Relaxed structures: NaLiMgS2

In NaLiMgS2, every S atom was replaced by Se or Te. Each began in the structure of NaLiMgS2, and the atoms and the lattice relaxed within its symmetry.

NaLiMgS2 (P3m1), relaxed in MS1 (VASP):
{"group": "P3m1", "cell": {"a": 4.042, "c": 6.891}, "sites": [["Li", "1b", "1/3", "2/3", 0.3071], ["Mg", "1c", "2/3", "1/3", 0.5905], ["Na", "1a", 0, 0, 0.9997], ["S", "1b", "1/3", "2/3", 0.7097], ["S", "1c", "2/3", "1/3", 0.2397]]}

NaLiMgSe2 (P3m1), relaxed in PBEsol (Quantum ESPRESSO):
{"group": "P3m1", "cell": {"a": 4.236, "c": 7.06}, "sites": [["Li", "1b", "1/3", "2/3", 0.3149], ["Mg", "1c", "2/3", "1/3", 0.5886], ["Na", "1a", 0, 0, 0.9988], ["Se", "1b", "1/3", "2/3", 0.7141], ["Se", "1c", "2/3", "1/3", 0.2304]]}

NaLiMgSe2 (P3m1), relaxed in MS1 (VASP):
{"group": "P3m1", "cell": {"a": 4.26, "c": 7.131}, "sites": [["Li", "1b", "1/3", "2/3", 0.313], ["Mg", "1c", "2/3", "1/3", 0.5887], ["Na", "1a", 0, 0, 0.0012], ["Se", "1b", "1/3", "2/3", 0.7107], ["Se", "1c", "2/3", "1/3", 0.2331]]}

NaLiMgTe2 (P3m1), relaxed in MS1 (VASP):
{"group": "P3m1", "cell": {"a": 4.609, "c": 7.725}, "sites": [["Li", "1b", "1/3", "2/3", 0.3228], ["Mg", "1c", "2/3", "1/3", 0.5848], ["Na", "1a", 0, 0, 0.997], ["Te", "1b", "1/3", "2/3", 0.714], ["Te", "1c", "2/3", "1/3", 0.2281]]}

NaLiMgSe2 (P3m1), held on the lattice of NaLiMgS2, relaxed in MS1 (VASP):
{"group": "P3m1", "cell": {"a": 4.044, "c": 6.88}, "sites": [["Li", "1b", "1/3", "2/3", 0.3175], ["Mg", "1c", "2/3", "1/3", 0.5874], ["Na", "1a", 0, 0, 0.99], ["Se", "1b", "1/3", "2/3", 0.7242], ["Se", "1c", "2/3", "1/3", 0.2276]]}
